Relaxed structures from a DFT study of interstitial O at the coincidence interface of tetragonal MoSi2(110) with Ti-terminated TiN(111)

They can include metastable forms and reference structures, such as a clean host or a free molecule. Learned potentials proposed many of the starting structures, and made any amorphous part.

A slab (Mo24N27OSi48Ti36, net moment 3.7 μB), relaxed in r2SCAN with the first 30 atoms held:
136
Lattice="9.0347 0 0 4.4959 7.8367 0 0 0 33.79" pbc="T T F"
N 1.582 0.814 12.535
N 4.575 0.823 12.461
N 7.62 0.825 12.458
N 3.077 3.426 12.525
N 6.094 3.425 12.522
N 9.102 3.429 12.535
N 4.577 6.044 12.522
N 7.598 6.045 12.522
N 10.599 6.021 12.461
Ti 10.594 7.78 13.434
Ti 4.599 2.537 13.63
Ti 3.063 5.188 13.63
Ti 7.581 2.528 13.669
Ti 6.103 5.179 13.734
Ti 9.111 5.2 13.676
Ti 4.539 7.78 13.669
Ti 7.618 7.778 13.676
Ti 1.567 2.552 13.761
Si 3.794 1.313 15.881
Si 8.425 1.291 15.889
Si 6.064 2.585 15.906
Si 10.635 5.1 15.881
Si 3.833 6.436 15.906
Si 8.305 6.454 15.917
Mo 3.84 3.868 16.049
Mo 8.342 3.867 16.03
Mo 6.08 7.774 16.03
Mo 10.596 7.781 15.954
Si 1.594 2.567 16.229
Si 6.069 5.159 16.208
O 6.096 3.437 5.376
Ti 4.656 2.599 6.428
Ti 7.538 2.6 6.428
Ti 6.091 5.099 6.426
Ti 1.579 2.561 6.513
Ti 3.066 5.181 6.527
Ti 9.115 5.18 6.526
Ti 4.578 7.78 6.514
Ti 7.587 7.78 6.514
Ti 10.6 7.765 6.527
N 3.078 1.686 7.597
N 6.099 1.69 7.606
N 9.119 1.687 7.598
N 4.586 4.302 7.612
N 7.598 4.302 7.613
N 10.608 4.291 7.624
N 6.084 6.92 7.601
N 9.087 6.916 7.623
N 12.116 6.916 7.622
Ti 1.584 0.818 8.829
Ti 4.579 0.827 8.802
Ti 7.623 0.827 8.802
Ti 3.081 3.414 8.819
Ti 6.093 3.432 8.819
Ti 9.106 3.415 8.824
Ti 7.578 6.05 8.82
Ti 10.603 6.039 8.818
Ti 4.594 6.05 8.819
N 10.598 7.789 10.046
N 1.576 2.557 10.075
N 4.581 2.565 10.067
N 7.611 2.566 10.068
N 3.083 5.157 10.067
N 6.091 5.172 10.087
N 9.092 5.157 10.067
N 4.586 7.788 10.067
N 7.576 7.787 10.066
Ti 3.087 1.688 11.314
Ti 6.101 1.703 11.265
Ti 9.103 1.684 11.32
Ti 4.594 4.306 11.332
Ti 7.589 4.301 11.347
Ti 10.608 4.3 11.315
Ti 6.08 6.905 11.349
Ti 9.076 6.901 11.271
Ti 12.122 6.906 11.27
Si 2.71 0.594 18.234
Si 7.218 0.592 18.182
Mo 4.967 1.898 18.226
Si 7.223 3.21 18.235
Si 9.472 4.518 18.233
Mo 11.727 5.827 18.226
Si 4.952 7.131 18.235
Si 9.48 7.135 18.187
Mo 9.467 1.895 18.269
Si 2.727 3.224 18.305
Si 4.937 4.504 18.296
Mo 7.229 5.831 18.266
Si 3.853 1.252 20.504
Si 8.356 1.251 20.52
Si 1.559 2.548 20.525
Si 6.083 2.544 20.502
Mo 3.83 3.863 20.519
Mo 8.347 3.863 20.509
Si 6.101 5.178 20.525
Si 10.611 5.182 20.504
Si 3.807 6.473 20.502
Si 8.338 6.474 20.518
Mo 6.078 7.781 20.509
Mo 10.595 7.782 20.499
Si 2.702 0.592 22.775
Si 7.215 0.591 22.772
Mo 4.964 1.905 22.767
Mo 9.48 1.902 22.77
Si 2.709 3.213 22.782
Si 7.228 3.214 22.774
Si 4.951 4.512 22.783
Si 9.467 4.511 22.775
Mo 7.215 5.823 22.77
Mo 11.731 5.821 22.767
Si 4.958 7.133 22.774
Si 9.48 7.135 22.771
Mo 3.83 3.862 25.018
Mo 8.348 3.862 25.016
Mo 6.078 7.781 25.016
Mo 10.595 7.781 25.016
Si 3.854 1.259 25.056
Si 8.37 1.259 25.058
Si 1.558 2.546 25.059
Si 6.076 2.546 25.057
Si 6.103 5.179 25.059
Si 10.619 5.178 25.056
Si 3.806 6.465 25.057
Si 8.325 6.466 25.058
Mo 4.965 1.902 27.209
Mo 9.482 1.903 27.21
Mo 7.213 5.822 27.21
Mo 11.73 5.821 27.209
Si 2.682 0.581 27.292
Si 7.199 0.58 27.292
Si 2.731 3.225 27.293
Si 7.248 3.226 27.293
Si 4.929 4.499 27.293
Si 9.447 4.499 27.292
Si 4.979 7.144 27.292
Si 9.496 7.144 27.292

A slab (Mo24N27OSi48Ti36, net moment 4.7 μB), relaxed in r2SCAN with the first 30 atoms held:
136
Lattice="9.0347 0 0 4.4959 7.8367 0 0 0 33.79" pbc="T T F"
N 1.582 0.814 12.535
N 4.575 0.823 12.461
N 7.62 0.825 12.458
N 3.077 3.426 12.525
N 6.094 3.425 12.522
N 9.102 3.429 12.535
N 4.577 6.044 12.522
N 7.598 6.045 12.522
N 10.599 6.021 12.461
Ti 10.594 7.78 13.434
Ti 4.599 2.537 13.63
Ti 3.063 5.188 13.63
Ti 7.581 2.528 13.669
Ti 6.103 5.179 13.734
Ti 9.111 5.2 13.676
Ti 4.539 7.78 13.669
Ti 7.618 7.778 13.676
Ti 1.567 2.552 13.761
Si 3.794 1.313 15.881
Si 8.425 1.291 15.889
Si 6.064 2.585 15.906
Si 10.635 5.1 15.881
Si 3.833 6.436 15.906
Si 8.305 6.454 15.917
Mo 3.84 3.868 16.049
Mo 8.342 3.867 16.03
Mo 6.08 7.774 16.03
Mo 10.596 7.781 15.954
Si 1.594 2.567 16.229
Si 6.069 5.159 16.208
O 12.108 6.912 5.316
Ti 3.082 5.274 6.43
Ti 4.491 7.729 6.431
Ti 10.69 7.73 6.43
Ti 1.576 2.561 6.502
Ti 4.597 2.563 6.505
Ti 7.604 2.563 6.519
Ti 6.09 5.171 6.522
Ti 9.098 5.168 6.519
Ti 7.587 7.777 6.503
N 3.085 1.688 7.6
N 6.097 1.682 7.595
N 9.116 1.682 7.6
N 4.579 4.301 7.602
N 7.598 4.3 7.608
N 10.616 4.298 7.599
N 6.08 6.917 7.602
N 9.099 6.916 7.596
N 12.112 6.91 7.755
Ti 1.576 0.811 8.807
Ti 4.601 0.812 8.785
Ti 7.608 0.842 8.812
Ti 3.082 3.438 8.803
Ti 6.102 3.434 8.82
Ti 9.098 3.433 8.826
Ti 4.602 6.028 8.83
Ti 7.591 6.031 8.82
Ti 10.583 6.027 8.811
N 10.594 7.784 10.047
N 1.578 2.555 10.068
N 4.579 2.563 10.059
N 7.612 2.565 10.073
N 3.078 5.154 10.069
N 6.091 5.172 10.091
N 9.098 5.159 10.071
N 4.591 7.789 10.07
N 7.577 7.788 10.06
Ti 3.088 1.687 11.312
Ti 6.096 1.704 11.271
Ti 9.107 1.683 11.325
Ti 4.593 4.302 11.337
Ti 7.589 4.3 11.348
Ti 10.611 4.297 11.318
Ti 9.073 6.904 11.272
Ti 12.123 6.906 11.269
Ti 6.082 6.907 11.353
Si 2.71 0.594 18.234
Si 7.218 0.592 18.182
Mo 4.967 1.898 18.226
Si 7.223 3.21 18.235
Si 9.472 4.518 18.234
Mo 11.727 5.827 18.226
Si 4.952 7.131 18.235
Si 9.48 7.135 18.187
Mo 9.467 1.895 18.269
Si 2.727 3.224 18.305
Si 4.937 4.504 18.296
Mo 7.229 5.831 18.266
Si 3.853 1.252 20.504
Si 8.356 1.251 20.52
Si 1.559 2.548 20.525
Si 6.083 2.544 20.502
Mo 3.83 3.863 20.519
Mo 8.347 3.863 20.509
Si 6.101 5.178 20.525
Si 10.611 5.182 20.504
Si 3.807 6.474 20.502
Si 8.338 6.474 20.518
Mo 6.078 7.781 20.509
Mo 10.595 7.782 20.499
Si 2.702 0.592 22.775
Si 7.215 0.591 22.772
Mo 4.964 1.905 22.767
Mo 9.48 1.902 22.77
Si 2.709 3.213 22.782
Si 7.228 3.214 22.774
Si 4.951 4.512 22.783
Si 9.466 4.511 22.775
Mo 7.215 5.823 22.77
Mo 11.731 5.821 22.767
Si 4.958 7.133 22.774
Si 9.479 7.135 22.771
Mo 3.83 3.862 25.018
Mo 8.348 3.862 25.016
Mo 6.078 7.78 25.016
Mo 10.595 7.78 25.016
Si 3.854 1.259 25.057
Si 8.37 1.259 25.058
Si 1.558 2.546 25.059
Si 6.076 2.546 25.057
Si 6.103 5.178 25.059
Si 10.619 5.178 25.057
Si 3.806 6.465 25.057
Si 8.325 6.465 25.058
Mo 4.965 1.902 27.209
Mo 9.482 1.902 27.21
Mo 7.213 5.821 27.21
Mo 11.73 5.821 27.209
Si 2.682 0.58 27.292
Si 7.199 0.58 27.292
Si 2.731 3.225 27.293
Si 7.248 3.225 27.293
Si 4.929 4.498 27.293
Si 9.447 4.498 27.292
Si 4.979 7.143 27.292
Si 9.496 7.143 27.292

A slab (Mo24N27OSi48Ti36, net moment 5.3 μB), relaxed in r2SCAN with the first 30 atoms held:
136
Lattice="9.0347 0 0 4.4959 7.8367 0 0 0 33.79" pbc="T T F"
N 1.582 0.814 12.535
N 4.575 0.823 12.461
N 7.62 0.825 12.458
N 3.077 3.426 12.525
N 6.094 3.425 12.522
N 9.102 3.429 12.535
N 4.577 6.044 12.522
N 7.598 6.045 12.522
N 10.599 6.021 12.461
Ti 10.594 7.78 13.434
Ti 4.599 2.537 13.63
Ti 3.063 5.188 13.63
Ti 7.581 2.528 13.669
Ti 6.103 5.179 13.734
Ti 9.111 5.2 13.676
Ti 4.539 7.78 13.669
Ti 7.618 7.778 13.676
Ti 1.567 2.552 13.761
Si 3.794 1.313 15.881
Si 8.425 1.291 15.889
Si 6.064 2.585 15.906
Si 10.635 5.1 15.881
Si 3.833 6.436 15.906
Si 8.305 6.454 15.917
Mo 3.84 3.868 16.049
Mo 8.342 3.867 16.03
Mo 6.08 7.774 16.03
Mo 10.596 7.781 15.954
Si 1.594 2.567 16.229
Si 6.069 5.159 16.208
Ti 1.579 2.559 6.502
Ti 4.592 2.563 6.504
Ti 7.602 2.562 6.503
Ti 3.082 5.17 6.504
Ti 6.09 5.172 6.505
Ti 9.098 5.17 6.503
Ti 4.579 7.782 6.503
Ti 7.586 7.781 6.503
Ti 10.601 7.784 6.504
N 3.084 1.689 7.61
N 6.098 1.69 7.606
N 9.113 1.69 7.611
N 4.586 4.3 7.612
N 7.597 4.3 7.613
N 10.608 4.297 7.61
N 6.084 6.913 7.613
N 9.094 6.911 7.607
N 12.109 6.911 7.606
Ti 1.583 0.816 8.828
Ti 4.592 0.818 8.804
Ti 7.609 0.818 8.805
Ti 3.081 3.428 8.822
Ti 6.093 3.43 8.821
Ti 9.105 3.429 8.828
Ti 4.581 6.041 8.821
Ti 7.59 6.04 8.822
Ti 10.603 6.038 8.804
N 10.598 7.782 10.044
N 1.576 2.557 10.074
N 4.581 2.565 10.066
N 7.611 2.565 10.068
N 3.078 5.159 10.066
N 6.091 5.172 10.086
N 9.097 5.159 10.066
N 4.586 7.787 10.068
N 7.576 7.786 10.066
Ti 3.087 1.688 11.316
Ti 6.101 1.704 11.27
Ti 9.103 1.684 11.323
Ti 4.595 4.305 11.336
Ti 10.609 4.3 11.316
Ti 9.075 6.9 11.271
Ti 12.122 6.907 11.27
Ti 7.588 4.3 11.351
Ti 6.08 6.905 11.351
Si 2.71 0.593 18.233
Si 7.219 0.592 18.182
Mo 4.968 1.898 18.227
Si 7.224 3.209 18.235
Si 9.472 4.517 18.233
Mo 11.727 5.826 18.227
Si 4.952 7.131 18.234
Si 9.48 7.135 18.187
Mo 9.467 1.893 18.269
Si 2.727 3.223 18.305
Si 4.937 4.503 18.296
Mo 7.229 5.832 18.265
Si 3.854 1.251 20.501
Si 8.356 1.252 20.52
Si 1.558 2.547 20.525
Si 6.084 2.543 20.501
Mo 3.831 3.862 20.521
Mo 8.347 3.863 20.505
Si 6.102 5.177 20.525
Si 10.611 5.181 20.504
Si 3.807 6.473 20.499
Si 8.339 6.472 20.518
Mo 6.078 7.78 20.511
Mo 10.596 7.78 20.502
Si 2.701 0.592 22.771
Si 7.218 0.589 22.775
Mo 4.967 1.905 22.769
Mo 9.475 1.911 22.769
Si 2.709 3.211 22.785
Si 7.234 3.216 22.771
Si 4.952 4.512 22.785
Si 9.462 4.507 22.771
Mo 7.221 5.813 22.77
Mo 11.729 5.818 22.769
Si 4.959 7.133 22.77
Si 9.479 7.134 22.774
Si 3.859 1.261 25.049
Si 6.071 2.545 25.03
Mo 3.83 3.861 25.028
Si 10.623 5.182 25.03
Si 3.803 6.462 25.049
Mo 6.076 7.785 24.984
Mo 10.596 7.78 25.027
Si 8.377 1.251 25.067
Si 1.562 2.536 25.068
Mo 8.346 3.866 25.063
Si 6.095 5.192 25.065
Si 8.317 6.479 25.064
Si 2.713 0.584 27.234
Mo 9.525 1.828 27.216
Mo 4.988 1.911 27.21
Mo 11.712 5.805 27.21
Mo 7.189 5.863 27.214
Si 4.961 7.119 27.234
Si 7.215 0.56 27.316
Si 2.741 3.201 27.317
Si 7.199 3.19 27.275
Si 4.928 4.508 27.314
Si 9.503 4.524 27.275
Si 9.49 7.15 27.314
O 8.237 4.055 28.439

A slab (Mo24N27OSi48Ti36, net moment 5.3 μB), relaxed in r2SCAN with the first 30 atoms held:
136
Lattice="9.0347 0 0 4.4959 7.8367 0 0 0 33.79" pbc="T T F"
N 1.582 0.814 12.535
N 4.575 0.823 12.461
N 7.62 0.825 12.458
N 3.077 3.426 12.525
N 6.094 3.425 12.522
N 9.102 3.429 12.535
N 4.577 6.044 12.522
N 7.598 6.045 12.522
N 10.599 6.021 12.461
Ti 10.594 7.78 13.434
Ti 4.599 2.537 13.63
Ti 3.063 5.188 13.63
Ti 7.581 2.528 13.669
Ti 6.103 5.179 13.734
Ti 9.111 5.2 13.676
Ti 4.539 7.78 13.669
Ti 7.618 7.778 13.676
Ti 1.567 2.552 13.761
Si 3.794 1.313 15.881
Si 8.425 1.291 15.889
Si 6.064 2.585 15.906
Si 10.635 5.1 15.881
Si 3.833 6.436 15.906
Si 8.305 6.454 15.917
Mo 3.84 3.868 16.049
Mo 8.342 3.867 16.03
Mo 6.08 7.774 16.03
Mo 10.596 7.781 15.954
Si 1.594 2.567 16.229
Si 6.069 5.159 16.208
Ti 1.581 2.56 6.502
Ti 4.59 2.563 6.504
Ti 7.603 2.56 6.503
Ti 3.082 5.168 6.504
Ti 6.092 5.173 6.505
Ti 9.097 5.171 6.503
Ti 4.578 7.782 6.503
Ti 7.586 7.779 6.503
Ti 10.602 7.785 6.504
N 3.084 1.688 7.61
N 6.098 1.69 7.606
N 9.114 1.69 7.611
N 4.586 4.3 7.612
N 7.597 4.299 7.613
N 10.607 4.297 7.61
N 6.083 6.913 7.613
N 9.094 6.911 7.607
N 12.109 6.911 7.606
Ti 1.583 0.816 8.828
Ti 4.592 0.818 8.804
Ti 7.609 0.818 8.804
Ti 3.081 3.429 8.822
Ti 6.093 3.43 8.821
Ti 9.105 3.429 8.828
Ti 4.581 6.041 8.821
Ti 7.59 6.04 8.821
Ti 10.603 6.038 8.804
N 10.598 7.782 10.044
N 1.576 2.557 10.074
N 4.581 2.564 10.066
N 7.611 2.566 10.068
N 3.078 5.159 10.066
N 6.091 5.172 10.086
N 9.097 5.159 10.066
N 4.586 7.787 10.068
N 7.576 7.786 10.066
Ti 3.087 1.688 11.316
Ti 6.101 1.704 11.27
Ti 9.103 1.684 11.323
Ti 4.595 4.305 11.335
Ti 10.609 4.3 11.316
Ti 9.075 6.9 11.271
Ti 12.122 6.907 11.27
Ti 7.588 4.3 11.351
Ti 6.08 6.905 11.351
Si 2.71 0.593 18.233
Si 7.219 0.592 18.181
Mo 4.968 1.897 18.227
Si 7.224 3.21 18.234
Si 9.472 4.518 18.233
Mo 11.727 5.827 18.227
Si 4.953 7.131 18.235
Si 9.48 7.135 18.186
Mo 9.467 1.895 18.27
Si 2.727 3.224 18.304
Si 4.937 4.503 18.296
Mo 7.229 5.831 18.267
Si 3.853 1.252 20.503
Si 8.358 1.252 20.519
Si 1.561 2.548 20.523
Si 6.082 2.543 20.501
Mo 3.83 3.863 20.52
Mo 8.348 3.863 20.512
Si 6.101 5.179 20.524
Si 10.614 5.182 20.503
Si 3.808 6.473 20.501
Si 8.338 6.474 20.517
Mo 6.08 7.781 20.51
Mo 10.596 7.781 20.502
Si 2.701 0.592 22.78
Si 7.216 0.59 22.768
Mo 4.962 1.909 22.77
Mo 9.484 1.898 22.773
Si 2.712 3.214 22.787
Si 7.229 3.215 22.77
Si 4.95 4.51 22.781
Si 9.467 4.511 22.77
Mo 7.21 5.828 22.774
Mo 11.737 5.816 22.771
Si 4.961 7.135 22.772
Si 9.481 7.135 22.766
Si 8.369 1.259 25.045
Si 6.079 2.547 25.044
Mo 3.819 3.855 25.048
Mo 8.348 3.86 25.001
Si 10.614 5.192 25.047
Si 8.332 6.453 25.049
Mo 6.091 7.789 25.046
Mo 10.597 7.784 25.001
Si 3.867 1.255 25.062
Si 1.547 2.552 25.065
Si 6.097 5.171 25.064
Si 3.814 6.473 25.062
Mo 5.002 1.882 27.216
Mo 9.446 1.925 27.216
Mo 7.209 5.787 27.204
Mo 11.736 5.858 27.203
Si 2.772 0.376 27.264
Si 7.208 0.62 27.253
Si 7.24 3.188 27.254
Si 2.641 3.432 27.265
Si 9.42 4.514 27.301
Si 9.525 7.13 27.3
Si 4.929 4.51 27.355
Si 4.981 7.135 27.356
O 2.707 1.904 28.126

A slab (Mo24N27OSi48Ti36, net moment 5.3 μB), relaxed in r2SCAN with the first 30 atoms held:
136
Lattice="9.0347 0 0 4.4959 7.8367 0 0 0 33.79" pbc="T T F"
N 1.582 0.814 12.535
N 4.575 0.823 12.461
N 7.62 0.825 12.458
N 3.077 3.426 12.525
N 6.094 3.425 12.522
N 9.102 3.429 12.535
N 4.577 6.044 12.522
N 7.598 6.045 12.522
N 10.599 6.021 12.461
Ti 10.594 7.78 13.434
Ti 4.599 2.537 13.63
Ti 3.063 5.188 13.63
Ti 7.581 2.528 13.669
Ti 6.103 5.179 13.734
Ti 9.111 5.2 13.676
Ti 4.539 7.78 13.669
Ti 7.618 7.778 13.676
Ti 1.567 2.552 13.761
Si 3.794 1.313 15.881
Si 8.425 1.291 15.889
Si 6.064 2.585 15.906
Si 10.635 5.1 15.881
Si 3.833 6.436 15.906
Si 8.305 6.454 15.917
Mo 3.84 3.868 16.049
Mo 8.342 3.867 16.03
Mo 6.08 7.774 16.03
Mo 10.596 7.781 15.954
Si 1.594 2.567 16.229
Si 6.069 5.159 16.208
Ti 1.579 2.559 6.502
Ti 4.591 2.563 6.504
Ti 7.603 2.562 6.503
Ti 3.082 5.17 6.504
Ti 6.091 5.172 6.505
Ti 9.098 5.17 6.503
Ti 4.579 7.782 6.503
Ti 7.586 7.781 6.503
Ti 10.601 7.784 6.504
N 3.084 1.688 7.61
N 6.098 1.69 7.606
N 9.113 1.69 7.611
N 4.586 4.3 7.612
N 7.597 4.3 7.613
N 10.608 4.297 7.61
N 6.084 6.913 7.613
N 9.094 6.911 7.607
N 12.109 6.911 7.606
Ti 1.583 0.816 8.828
Ti 4.592 0.818 8.804
Ti 7.609 0.818 8.804
Ti 3.081 3.428 8.822
Ti 6.093 3.43 8.821
Ti 9.105 3.429 8.828
Ti 4.581 6.041 8.821
Ti 7.59 6.04 8.821
Ti 10.603 6.038 8.804
N 10.598 7.782 10.044
N 1.576 2.557 10.074
N 4.581 2.565 10.066
N 7.611 2.565 10.068
N 3.078 5.159 10.066
N 6.091 5.172 10.086
N 9.097 5.159 10.066
N 4.586 7.787 10.068
N 7.576 7.786 10.066
Ti 3.087 1.688 11.316
Ti 6.101 1.704 11.27
Ti 9.103 1.684 11.323
Ti 4.595 4.305 11.335
Ti 10.609 4.3 11.316
Ti 9.075 6.9 11.271
Ti 12.122 6.907 11.27
Ti 7.588 4.3 11.351
Ti 6.08 6.905 11.351
Si 2.71 0.594 18.234
Si 7.219 0.593 18.181
Mo 4.968 1.899 18.227
Si 7.224 3.21 18.234
Si 9.472 4.518 18.233
Mo 11.728 5.827 18.227
Si 4.953 7.132 18.234
Si 9.481 7.136 18.187
Mo 9.467 1.896 18.27
Si 2.727 3.224 18.305
Si 4.937 4.504 18.296
Mo 7.23 5.832 18.267
Si 3.854 1.252 20.504
Si 8.356 1.252 20.519
Si 1.559 2.548 20.524
Si 6.083 2.544 20.501
Mo 3.832 3.864 20.521
Mo 8.348 3.864 20.512
Si 6.103 5.181 20.524
Si 10.614 5.184 20.504
Si 3.809 6.476 20.5
Si 8.339 6.476 20.517
Mo 6.078 7.781 20.51
Mo 10.597 7.783 20.5
Si 2.7 0.594 22.773
Si 7.216 0.591 22.778
Mo 4.967 1.899 22.771
Mo 9.484 1.899 22.773
Si 2.712 3.215 22.777
Si 7.23 3.216 22.769
Si 4.952 4.514 22.777
Si 9.467 4.513 22.77
Mo 7.215 5.832 22.774
Mo 11.73 5.827 22.77
Si 4.961 7.136 22.779
Si 9.483 7.137 22.77
Si 1.561 2.55 25.047
Si 6.069 2.561 25.048
Mo 3.829 3.866 25.003
Mo 8.352 3.864 25.001
Si 10.619 5.179 25.044
Mo 6.067 7.777 25.046
Mo 10.61 7.79 25.046
Si 3.846 1.26 25.062
Si 8.373 1.274 25.064
Si 6.113 5.169 25.05
Si 3.807 6.455 25.062
Si 8.336 6.47 25.063
Mo 4.933 1.919 27.203
Mo 9.483 1.948 27.217
Mo 7.248 5.812 27.204
Mo 11.733 5.782 27.215
Si 7.067 0.764 27.263
Si 2.695 3.24 27.254
Si 7.251 3.26 27.301
Si 4.931 4.471 27.301
Si 9.486 4.491 27.253
Si 5.113 6.967 27.264
Si 2.692 0.578 27.355
Si 9.49 7.153 27.354
O 12.853 7.782 28.127
